Relaxed crystal structures

Li2Cr3VO8 (R-3m), relaxed in r2SCAN+U:
{"group": "R-3m", "cell": {"a": 5.857, "c": 14.104}, "sites": [["Li", "6c", 0, 0, 0.371], ["Cr", "9d", 0.5, 0, 0.5], ["V", "3a", 0, 0, 0], ["O", "6c", 0, 0, 0.2371], ["O", "18h", 0.1473, 0.8527, 0.0819]]}

LiCrGeO4 (Pmc21), relaxed in r2SCAN+U:
{"group": "Pmc2_1", "cell": {"a": 2.894, "b": 4.917, "c": 9.357}, "sites": [["Li", "2b", 0.5, 0.1966, 0.048], ["Cr", "2a", 0, 0.7434, 0.1547], ["Ge", "2b", 0.5, 0.7616, 0.8734], ["O", "2a", 0, 0.9632, 0.9738], ["O", "2b", 0.5, 0.5644, 0.0474], ["O", "2a", 0, 0.4368, 0.2984], ["O", "2b", 0.5, 0.9792, 0.23]]}

LiCrGeO4 (P2/m), relaxed in r2SCAN+U:
{"group": "P2/m", "cell": {"a": 4.669, "b": 2.843, "c": 4.673, "beta": 90.11}, "sites": [["Li", "1d", 0.5, 0, 0], ["Cr", "1a", 0, 0, 0], ["Ge", "1h", 0.5, 0.5, 0.5], ["O", "2m", 0.2914, 0, 0.3321], ["O", "2n", 0.7576, 0.5, 0.1708]]}

LiCrGe2O6 (Cm), relaxed in r2SCAN+U:
{"group": "Cm", "cell": {"a": 13.666, "b": 2.885, "c": 4.773, "beta": 91.77}, "sites": [["Li", "2a", 0.772, 0, 0.932], ["Cr", "2a", 0.3349, 0, 0.4768], ["Ge", "2a", -0.0108, 0, -0.0117], ["Ge", "2a", 0.6425, 0, 0.5074], ["O", "2a", 0.0843, 0, 0.3155], ["O", "2a", 0.5574, 0, 0.8168], ["O", "2a", 0.2136, 0, 0.707], ["O", "2a", 0.7567, 0, 0.2986], ["O", "2a", 0.4291, 0, 0.1672], ["O", "2a", 0.8913, 0, 0.7077]]}
